Relaxed structures from a DFT study of a vacancy of Ge next to interstitial H in Ge (Fd-3m)

They can include metastable forms and reference structures, such as a clean host or a free molecule. Learned potentials proposed many of the starting structures, and made any amorphous part.

A periodic cell (Ge215H, net moment 1 μB), relaxed in HSE06:
216
Lattice="-16.9712 0.0001 0 -0.0001 16.9732 0 0 0 -16.9735" pbc="T T T"
Ge -16.308 0.671 -16.289
Ge -10.609 0.699 -16.266
Ge -13.444 3.525 -16.267
Ge -2.125 3.537 -16.263
Ge -7.798 3.554 -16.262
Ge -16.263 6.361 -16.268
Ge -10.614 6.379 -16.267
Ge -4.951 6.363 -16.265
Ge -13.448 9.204 -16.277
Ge -7.759 9.211 -16.259
Ge -2.117 9.195 -16.27
Ge -16.298 12.023 -16.296
Ge -10.606 12.026 -16.267
Ge -4.872 12.056 -16.261
Ge -13.453 14.844 -16.277
Ge -7.766 14.852 -16.257
Ge -4.988 0.762 -16.246
H -2.695 15.547 -15.693
Ge -0.963 13.488 -15.186
Ge -12.034 2.107 -14.855
Ge -0.712 2.115 -14.857
Ge -14.851 4.947 -14.853
Ge -12.033 7.793 -14.854
Ge -0.711 7.774 -14.857
Ge -14.872 10.619 -14.861
Ge -9.19 10.615 -14.851
Ge -12.029 13.441 -14.86
Ge -6.342 13.433 -14.856
Ge -14.883 16.256 -14.871
Ge -6.395 2.158 -14.833
Ge -9.216 4.958 -14.847
Ge -3.54 4.952 -14.848
Ge -6.373 7.769 -14.849
Ge -3.554 10.576 -14.834
Ge -9.192 16.263 -14.849
Ge -3.612 16.372 -14.775
Ge -16.423 14.828 -13.605
Ge -13.458 12.033 -13.454
Ge -2.126 12.055 -13.514
Ge -13.455 0.691 -13.445
Ge -7.789 0.713 -13.43
Ge -2.141 0.762 -13.399
Ge -16.267 3.531 -13.443
Ge -10.623 3.529 -13.437
Ge -4.963 3.556 -13.424
Ge -13.44 6.368 -13.441
Ge -7.796 6.366 -13.432
Ge -2.122 6.363 -13.436
Ge -16.273 9.196 -13.447
Ge -10.615 9.205 -13.441
Ge -4.963 9.168 -13.424
Ge -7.769 12.025 -13.441
Ge -10.611 14.848 -13.441
Ge -4.968 14.862 -13.419
Ge -0.717 10.632 -12.06
Ge -14.94 13.45 -12.112
Ge -0.729 16.254 -12.061
Ge -14.857 2.114 -12.03
Ge -9.206 2.121 -12.016
Ge -3.554 2.158 -11.992
Ge -0.71 4.946 -12.025
Ge -12.03 4.95 -12.024
Ge -6.378 4.963 -12.009
Ge -14.855 7.783 -12.027
Ge -9.203 7.789 -12.02
Ge -3.539 7.769 -12.014
Ge -12.035 10.621 -12.029
Ge -6.365 10.605 -12.022
Ge -9.189 13.439 -12.027
Ge -3.531 13.433 -12.045
Ge -12.033 16.259 -12.031
Ge -6.378 16.274 -12.009
Ge -13.485 14.846 -10.657
Ge -16.273 0.688 -10.631
Ge -10.62 0.702 -10.606
Ge -4.957 0.713 -10.597
Ge -13.443 3.532 -10.612
Ge -7.786 3.534 -10.6
Ge -2.125 3.554 -10.588
Ge -16.268 6.366 -10.614
Ge -10.612 6.365 -10.609
Ge -4.955 6.366 -10.591
Ge -13.44 9.198 -10.615
Ge -7.783 9.199 -10.603
Ge -2.128 9.211 -10.628
Ge -16.28 12.032 -10.632
Ge -10.61 12.027 -10.615
Ge -4.947 12.025 -10.618
Ge -7.787 14.854 -10.6
Ge -2.131 14.852 -10.621
Ge -12.028 2.121 -9.193
Ge -6.371 2.121 -9.18
Ge -0.713 2.106 -9.206
Ge -14.855 4.948 -9.198
Ge -9.197 4.953 -9.189
Ge -3.54 4.958 -9.171
Ge -12.025 7.781 -9.197
Ge -6.367 7.789 -9.183
Ge -0.71 7.789 -9.208
Ge -14.855 10.617 -9.209
Ge -9.196 10.615 -9.191
Ge -3.536 10.614 -9.196
Ge -12.041 13.441 -9.219
Ge -6.36 13.439 -9.198
Ge -0.714 13.441 -9.203
Ge -14.859 16.26 -9.205
Ge -9.2 16.266 -9.186
Ge -3.538 16.263 -9.195
Ge -13.44 0.699 -7.784
Ge -7.781 0.702 -7.766
Ge -2.121 0.699 -7.778
Ge -16.267 3.522 -7.79
Ge -10.609 3.533 -7.777
Ge -4.95 3.529 -7.763
Ge -13.437 6.362 -7.784
Ge -7.777 6.365 -7.774
Ge -2.121 6.379 -7.772
Ge -16.265 9.197 -7.791
Ge -10.605 9.193 -7.781
Ge -4.946 9.205 -7.771
Ge -13.435 12.024 -7.79
Ge -7.771 12.027 -7.776
Ge -2.12 12.026 -7.78
Ge -16.267 14.847 -7.783
Ge -10.61 14.847 -7.777
Ge -4.947 14.848 -7.776
Ge -14.853 2.115 -6.367
Ge -9.194 2.121 -6.358
Ge -3.532 2.107 -6.353
Ge -12.022 4.949 -6.365
Ge -0.707 4.938 -6.373
Ge -6.363 4.95 -6.356
Ge -14.848 7.78 -6.375
Ge -9.19 7.781 -6.361
Ge -3.533 7.793 -6.353
Ge -12.015 10.611 -6.371
Ge -6.358 10.621 -6.351
Ge -0.704 10.608 -6.37
Ge -14.846 13.434 -6.371
Ge -3.527 13.441 -6.357
Ge -12.022 16.263 -6.364
Ge -6.357 16.26 -6.353
Ge -0.708 16.257 -6.361
Ge -9.168 13.441 -6.346
Ge -13.433 3.527 -4.953
Ge -16.26 6.353 -4.966
Ge -13.427 9.19 -4.959
Ge -16.254 12.014 -4.959
Ge -10.596 12.024 -4.951
Ge -13.436 14.846 -4.95
Ge -16.268 0.701 -4.946
Ge -10.602 0.699 -4.946
Ge -4.942 0.691 -4.931
Ge -7.775 3.532 -4.943
Ge -2.121 3.525 -4.942
Ge -10.602 6.362 -4.949
Ge -4.946 6.368 -4.946
Ge -7.772 9.198 -4.946
Ge -2.111 9.204 -4.938
Ge -4.933 12.033 -4.928
Ge -7.73 14.846 -4.901
Ge -2.111 14.844 -4.933
Ge -12.019 2.115 -3.533
Ge -6.357 2.114 -3.529
Ge -0.703 2.109 -3.518
Ge -14.844 4.948 -3.542
Ge -9.189 4.948 -3.53
Ge -3.534 4.947 -3.535
Ge -12.011 7.78 -3.537
Ge -6.36 7.783 -3.531
Ge -0.702 7.76 -3.55
Ge -14.841 10.598 -3.545
Ge -9.177 10.617 -3.531
Ge -3.526 10.619 -3.513
Ge -12.015 13.434 -3.54
Ge -0.689 13.417 -3.535
Ge -14.851 16.264 -3.534
Ge -9.181 16.26 -3.527
Ge -3.517 16.256 -3.503
Ge -6.274 13.45 -3.446
Ge -13.44 0.701 -2.118
Ge -7.756 0.689 -2.112
Ge -2.099 0.671 -2.078
Ge -16.263 3.537 -2.123
Ge -10.596 3.522 -2.118
Ge -4.944 3.531 -2.119
Ge -13.42 6.353 -2.126
Ge -7.773 6.366 -2.117
Ge -2.119 6.361 -2.123
Ge -16.24 9.153 -2.145
Ge -10.595 9.197 -2.12
Ge -4.94 9.196 -2.112
Ge -13.427 12.014 -2.132
Ge -7.754 12.032 -2.106
Ge -2.09 12.023 -2.087
Ge -16.271 14.847 -2.114
Ge -10.603 14.847 -2.119
Ge -4.783 14.829 -1.962
Ge -14.868 2.109 -0.712
Ge -9.181 2.106 -0.701
Ge -3.531 2.115 -0.703
Ge -12.013 4.938 -0.707
Ge -6.362 4.946 -0.704
Ge -0.708 4.947 -0.706
Ge -14.836 7.76 -0.712
Ge -9.179 7.789 -0.704
Ge -3.53 7.774 -0.703
Ge -12.016 10.608 -0.71
Ge -6.326 10.633 -0.698
Ge -0.673 10.559 -0.741
Ge -14.851 13.417 -0.725
Ge -9.184 13.441 -0.7
Ge -12.025 16.257 -0.706
Ge -6.327 16.255 -0.685
Ge -0.778 16.13 -0.637
Ge -3.201 13.489 -0.452

A periodic cell (Ge215H, charge -2, net moment 1 μB), relaxed in HSE06:
216
Lattice="-16.9712 0.0001 0 -0.0001 16.9732 0 0 0 -16.9735" pbc="T T T"
Ge -16.34 0.625 -16.36
Ge -10.611 0.699 -16.27
Ge -4.969 0.741 -16.265
Ge -13.445 3.525 -16.276
Ge -7.79 3.547 -16.266
Ge -2.122 3.522 -16.266
Ge -16.266 6.363 -16.269
Ge -10.613 6.373 -16.27
Ge -4.947 6.365 -16.268
Ge -13.449 9.207 -16.269
Ge -7.766 9.204 -16.267
Ge -2.119 9.213 -16.269
Ge -10.608 12.027 -16.268
Ge -16.317 12.064 -16.257
Ge -4.866 12.068 -16.309
Ge -13.467 14.847 -16.275
Ge -7.759 14.851 -16.262
H -2.717 15.478 -15.669
Ge -0.978 13.579 -15.171
Ge -12.033 2.111 -14.857
Ge -0.688 2.09 -14.884
Ge -14.851 4.945 -14.856
Ge -3.532 4.948 -14.856
Ge -9.207 4.955 -14.852
Ge -12.031 7.789 -14.857
Ge -6.367 7.775 -14.851
Ge -0.711 7.785 -14.86
Ge -14.878 10.632 -14.872
Ge -9.191 10.612 -14.854
Ge -12.035 13.443 -14.863
Ge -6.335 13.418 -14.87
Ge -14.902 16.269 -14.878
Ge -9.19 16.261 -14.855
Ge -6.379 2.141 -14.85
Ge -3.546 10.614 -14.841
Ge -3.615 16.347 -14.772
Ge -16.387 14.799 -13.582
Ge -13.458 0.686 -13.457
Ge -16.271 3.521 -13.454
Ge -2.079 12.068 -13.52
Ge -7.781 0.708 -13.437
Ge -2.123 0.742 -13.418
Ge -10.617 3.529 -13.442
Ge -4.954 3.545 -13.434
Ge -13.441 6.367 -13.443
Ge -7.786 6.365 -13.437
Ge -2.119 6.365 -13.441
Ge -16.271 9.206 -13.445
Ge -10.614 9.201 -13.441
Ge -4.948 9.185 -13.44
Ge -13.457 12.031 -13.449
Ge -7.767 12.026 -13.447
Ge -10.612 14.848 -13.443
Ge -4.972 14.848 -13.415
Ge -0.726 10.63 -12.051
Ge -3.518 13.418 -12.052
Ge -14.915 13.46 -12.09
Ge -0.706 16.244 -12.063
Ge -14.854 2.113 -12.034
Ge -9.199 2.119 -12.023
Ge -3.538 2.142 -12.007
Ge -12.027 4.949 -12.027
Ge -0.706 4.943 -12.032
Ge -6.369 4.955 -12.018
Ge -14.856 7.785 -12.032
Ge -9.198 7.785 -12.024
Ge -3.536 7.775 -12.02
Ge -12.033 10.619 -12.031
Ge -6.36 10.606 -12.027
Ge -9.19 13.436 -12.03
Ge -12.034 16.262 -12.033
Ge -6.378 16.264 -12.009
Ge -16.272 0.689 -10.63
Ge -10.615 0.701 -10.611
Ge -4.95 0.708 -10.605
Ge -13.442 3.531 -10.615
Ge -7.781 3.533 -10.606
Ge -2.121 3.547 -10.596
Ge -16.267 6.365 -10.616
Ge -10.61 6.365 -10.611
Ge -4.95 6.365 -10.601
Ge -13.44 9.198 -10.614
Ge -7.778 9.198 -10.609
Ge -2.12 9.204 -10.62
Ge -16.272 12.029 -10.632
Ge -10.61 12.025 -10.615
Ge -4.94 12.026 -10.62
Ge -13.468 14.843 -10.642
Ge -7.789 14.851 -10.598
Ge -2.126 14.851 -10.627
Ge -12.025 2.119 -9.196
Ge -6.364 2.119 -9.188
Ge -0.708 2.108 -9.203
Ge -14.853 4.948 -9.199
Ge -9.194 4.951 -9.193
Ge -3.536 4.955 -9.179
Ge -12.024 7.782 -9.198
Ge -6.363 7.785 -9.189
Ge -0.709 7.784 -9.202
Ge -14.856 10.619 -9.206
Ge -9.193 10.613 -9.194
Ge -3.534 10.611 -9.196
Ge -12.033 13.442 -9.21
Ge -6.357 13.436 -9.197
Ge -0.71 13.44 -9.204
Ge -14.855 16.262 -9.203
Ge -9.2 16.265 -9.187
Ge -3.532 16.261 -9.197
Ge -13.438 0.702 -7.782
Ge -7.776 0.701 -7.771
Ge -2.118 0.699 -7.776
Ge -16.265 3.527 -7.786
Ge -10.607 3.533 -7.779
Ge -4.945 3.529 -7.769
Ge -13.437 6.363 -7.783
Ge -7.775 6.365 -7.776
Ge -2.118 6.373 -7.774
Ge -16.266 9.199 -7.787
Ge -10.606 9.195 -7.781
Ge -4.946 9.201 -7.773
Ge -13.437 12.026 -7.786
Ge -7.772 12.025 -7.777
Ge -2.12 12.027 -7.779
Ge -10.61 14.848 -7.776
Ge -4.944 14.848 -7.775
Ge -16.268 14.85 -7.78
Ge -14.854 2.114 -6.364
Ge -9.19 2.119 -6.361
Ge -3.531 2.111 -6.353
Ge -12.022 4.949 -6.365
Ge -6.36 4.949 -6.359
Ge -0.708 4.942 -6.369
Ge -14.85 7.782 -6.371
Ge -9.189 7.782 -6.362
Ge -3.53 7.788 -6.355
Ge -12.018 10.612 -6.368
Ge -6.355 10.619 -6.353
Ge -0.703 10.612 -6.363
Ge -14.849 13.436 -6.364
Ge -9.177 13.442 -6.353
Ge -3.524 13.443 -6.351
Ge -12.023 16.262 -6.363
Ge -6.354 16.262 -6.353
Ge -0.708 16.258 -6.352
Ge -13.435 3.531 -4.951
Ge -16.262 6.359 -4.959
Ge -13.433 9.195 -4.953
Ge -16.264 0.706 -4.939
Ge -10.604 0.702 -4.947
Ge -4.93 0.686 -4.928
Ge -7.771 3.531 -4.944
Ge -2.111 3.525 -4.941
Ge -10.603 6.363 -4.949
Ge -4.944 6.367 -4.945
Ge -7.773 9.198 -4.946
Ge -2.119 9.207 -4.937
Ge -16.266 12.029 -4.944
Ge -10.601 12.026 -4.949
Ge -4.938 12.031 -4.929
Ge -7.745 14.843 -4.918
Ge -2.113 14.847 -4.919
Ge -13.441 14.856 -4.945
Ge -12.022 2.114 -3.532
Ge -6.353 2.112 -3.532
Ge -0.719 2.1 -3.511
Ge -14.849 4.949 -3.537
Ge -9.187 4.948 -3.532
Ge -3.531 4.945 -3.535
Ge -12.015 7.782 -3.536
Ge -6.355 7.785 -3.53
Ge -0.703 7.773 -3.542
Ge -14.847 10.607 -3.539
Ge -9.181 10.618 -3.53
Ge -3.515 10.632 -3.508
Ge -12.022 13.436 -3.537
Ge -0.684 13.437 -3.504
Ge -6.297 13.46 -3.471
Ge -14.866 16.249 -3.52
Ge -9.184 16.262 -3.531
Ge -3.51 16.269 -3.484
Ge -13.447 0.706 -2.122
Ge -7.756 0.689 -2.113
Ge -16.26 3.527 -2.126
Ge -10.6 3.527 -2.121
Ge -4.933 3.521 -2.115
Ge -13.427 6.359 -2.124
Ge -7.77 6.365 -2.119
Ge -2.118 6.363 -2.12
Ge -16.258 9.181 -2.128
Ge -10.599 9.199 -2.12
Ge -4.942 9.206 -2.115
Ge -13.442 12.029 -2.119
Ge -7.755 12.029 -2.113
Ge -2.13 12.064 -2.069
Ge -16.319 14.917 -2.067
Ge -10.607 14.85 -2.118
Ge -2.028 0.625 -2.046
Ge -4.805 14.799 -1.999
Ge -14.874 2.1 -0.695
Ge -9.183 2.108 -0.707
Ge -3.503 2.09 -0.726
Ge -12.018 4.942 -0.707
Ge -6.355 4.943 -0.709
Ge -0.706 4.94 -0.708
Ge -14.844 7.773 -0.711
Ge -9.184 7.784 -0.705
Ge -3.527 7.785 -0.704
Ge -12.023 10.612 -0.711
Ge -6.336 10.63 -0.688
Ge -0.688 10.607 -0.727
Ge -14.882 13.437 -0.73
Ge -9.182 13.44 -0.704
Ge -6.323 16.244 -0.708
Ge -12.034 16.258 -0.706
Ge -0.937 15.978 -0.477
Ge -3.216 13.58 -0.437

A periodic cell (Ge215H, charge -2, net moment 1 μB), relaxed in HSE06:
216
Lattice="-16.9712 0.0001 0 -0.0001 16.9732 0 0 0 -16.9735" pbc="T T T"
Ge -16.267 0.703 -16.262
Ge -10.608 0.705 -16.262
Ge -4.942 0.697 -16.258
Ge -13.443 3.543 -16.259
Ge -7.778 3.533 -16.264
Ge -2.123 3.538 -16.264
Ge -10.613 6.369 -16.261
Ge -4.951 6.363 -16.267
Ge -7.78 9.19 -16.266
Ge -10.61 12.02 -16.263
Ge -13.442 14.844 -16.265
Ge -7.769 14.843 -16.257
Ge -16.282 6.388 -16.245
Ge -13.461 9.21 -16.242
Ge -2.13 9.174 -16.248
Ge -16.258 12.016 -16.235
Ge -4.924 12.003 -16.24
Ge -2.1 14.807 -16.224
Ge -9.198 4.949 -14.85
Ge -6.365 7.779 -14.85
Ge -12.028 2.121 -14.849
Ge -6.361 2.116 -14.849
Ge -0.708 2.123 -14.847
Ge -14.856 4.968 -14.847
Ge -3.53 4.957 -14.846
Ge -12.038 7.783 -14.85
Ge -0.668 7.835 -14.8
Ge -14.934 10.539 -14.788
Ge -9.193 10.607 -14.848
Ge -3.486 10.621 -14.802
Ge -0.756 13.327 -14.769
Ge -12.034 13.424 -14.846
Ge -6.347 13.428 -14.844
Ge -3.528 16.244 -14.844
Ge -14.863 16.251 -14.845
Ge -9.191 16.259 -14.848
Ge -13.466 11.998 -13.456
Ge -13.445 0.702 -13.437
Ge -7.77 0.697 -13.434
Ge -2.118 0.698 -13.434
Ge -16.273 3.55 -13.433
Ge -10.618 3.541 -13.435
Ge -4.948 3.538 -13.439
Ge -13.478 6.409 -13.419
Ge -7.78 6.363 -13.439
Ge -2.132 6.398 -13.448
Ge -10.616 9.196 -13.435
Ge -4.931 9.174 -13.446
Ge -7.768 12.013 -13.432
Ge -16.284 14.818 -13.448
Ge -10.612 14.844 -13.438
Ge -4.908 14.807 -13.416
Ge -16.57 9.444 -13.242
Ge -1.912 11.708 -13.229
Ge -14.962 7.877 -12.094
Ge -3.452 13.326 -12.072
Ge -14.856 2.126 -12.026
Ge -9.187 2.127 -12.025
Ge -3.531 2.123 -12.024
Ge -12.043 4.971 -12.031
Ge -6.354 4.961 -12.021
Ge -0.713 4.982 -12.029
Ge -9.193 7.783 -12.024
Ge -3.484 7.834 -11.983
Ge -12.037 10.611 -12.022
Ge -6.337 10.603 -12.026
Ge -9.189 13.433 -12.025
Ge -14.821 13.459 -12.024
Ge -6.344 16.245 -12.027
Ge -0.705 16.248 -12.021
Ge -12.01 16.277 -12.023
H -0.098 11.208 -11.412
Ge -1.926 9.443 -10.914
Ge -16.268 0.705 -10.612
Ge -10.6 0.718 -10.608
Ge -4.945 0.703 -10.611
Ge -13.444 3.548 -10.612
Ge -7.773 3.542 -10.613
Ge -2.117 3.55 -10.617
Ge -16.274 6.416 -10.618
Ge -10.613 6.369 -10.612
Ge -4.929 6.387 -10.627
Ge -13.471 9.184 -10.635
Ge -7.768 9.197 -10.616
Ge -10.609 12.019 -10.612
Ge -4.918 12.015 -10.602
Ge -7.773 14.848 -10.61
Ge -2.132 14.818 -10.628
Ge -13.419 14.867 -10.608
Ge -16.184 12.103 -10.528
Ge -0.779 7.876 -9.305
Ge -3.471 10.539 -9.279
Ge -12.025 2.131 -9.198
Ge -6.359 2.124 -9.198
Ge -0.71 2.126 -9.2
Ge -14.869 4.972 -9.213
Ge -9.193 4.955 -9.199
Ge -3.531 4.967 -9.2
Ge -12.039 7.787 -9.21
Ge -6.351 7.783 -9.198
Ge -14.823 10.61 -9.167
Ge -9.19 10.606 -9.199
Ge -12.015 13.44 -9.192
Ge -6.356 13.426 -9.205
Ge -0.708 13.459 -9.165
Ge -14.849 16.269 -9.193
Ge -9.188 16.268 -9.197
Ge -3.529 16.25 -9.207
Ge -13.436 0.714 -7.78
Ge -7.773 0.709 -7.781
Ge -2.121 0.702 -7.789
Ge -16.268 3.548 -7.788
Ge -10.608 3.541 -7.782
Ge -4.942 3.543 -7.787
Ge -13.445 6.369 -7.789
Ge -7.774 6.371 -7.787
Ge -2.104 6.409 -7.822
Ge -16.291 9.184 -7.815
Ge -10.614 9.194 -7.79
Ge -4.925 9.21 -7.805
Ge -13.418 12.025 -7.762
Ge -7.773 12.021 -7.783
Ge -2.14 11.998 -7.81
Ge -4.949 14.844 -7.786
Ge -16.264 14.867 -7.762
Ge -10.601 14.854 -7.778
Ge -14.854 2.131 -6.369
Ge -9.192 2.124 -6.367
Ge -3.533 2.12 -6.372
Ge -12.027 4.957 -6.37
Ge -6.361 4.954 -6.37
Ge -0.715 4.971 -6.386
Ge -14.866 7.787 -6.382
Ge -9.195 7.782 -6.373
Ge -3.534 7.782 -6.381
Ge -12.01 10.609 -6.353
Ge -6.354 10.603 -6.376
Ge -0.707 10.611 -6.381
Ge -14.847 13.44 -6.359
Ge -9.187 13.435 -6.365
Ge -3.53 13.424 -6.378
Ge -12.021 16.269 -6.365
Ge -6.358 16.263 -6.367
Ge -0.707 16.277 -6.354
Ge -4.945 0.705 -4.951
Ge -13.438 3.541 -4.952
Ge -7.776 3.538 -4.953
Ge -2.119 3.541 -4.962
Ge -16.268 6.369 -4.957
Ge -10.61 6.369 -4.954
Ge -4.945 6.369 -4.957
Ge -13.446 9.194 -4.958
Ge -7.777 9.196 -4.958
Ge -2.12 9.195 -4.96
Ge -16.268 12.019 -4.953
Ge -4.947 12.02 -4.954
Ge -2.122 14.844 -4.955
Ge -16.264 0.718 -4.944
Ge -10.606 0.709 -4.949
Ge -10.597 12.023 -4.941
Ge -7.773 14.849 -4.948
Ge -13.434 14.854 -4.945
Ge -12.024 2.124 -3.535
Ge -6.362 2.12 -3.537
Ge -0.71 2.127 -3.531
Ge -3.534 4.948 -3.541
Ge -14.855 4.955 -3.536
Ge -9.195 4.953 -3.538
Ge -12.029 7.782 -3.539
Ge -6.365 7.78 -3.542
Ge -0.709 7.783 -3.536
Ge -14.855 10.606 -3.533
Ge -9.186 10.606 -3.529
Ge -3.532 10.607 -3.536
Ge -12.021 13.435 -3.531
Ge -6.358 13.433 -3.531
Ge -0.709 13.433 -3.533
Ge -14.852 16.268 -3.531
Ge -9.191 16.264 -3.534
Ge -3.532 16.259 -3.534
Ge -13.437 0.709 -2.116
Ge -7.775 0.704 -2.119
Ge -2.118 0.696 -2.114
Ge -16.269 3.542 -2.116
Ge -10.609 3.538 -2.12
Ge -4.947 3.533 -2.121
Ge -13.443 6.371 -2.118
Ge -7.779 6.366 -2.122
Ge -2.123 6.363 -2.123
Ge -16.271 9.197 -2.111
Ge -10.614 9.196 -2.12
Ge -4.95 9.19 -2.123
Ge -13.439 12.021 -2.117
Ge -7.769 12.017 -2.112
Ge -2.116 12.013 -2.111
Ge -16.265 14.848 -2.116
Ge -10.605 14.849 -2.116
Ge -4.941 14.843 -2.113
Ge -14.854 2.124 -0.702
Ge -9.193 2.12 -0.705
Ge -3.532 2.116 -0.704
Ge -6.364 4.949 -0.707
Ge -12.026 4.954 -0.704
Ge -0.705 4.961 -0.697
Ge -14.854 7.783 -0.694
Ge -9.198 7.78 -0.708
Ge -3.534 7.779 -0.708
Ge -12.033 10.603 -0.697
Ge -6.351 10.606 -0.694
Ge -0.71 10.603 -0.68
Ge -14.861 13.426 -0.699
Ge -9.188 13.433 -0.701
Ge -3.527 13.428 -0.69
Ge -0.711 16.245 -0.687
Ge -12.024 16.263 -0.701
Ge -6.359 16.261 -0.702
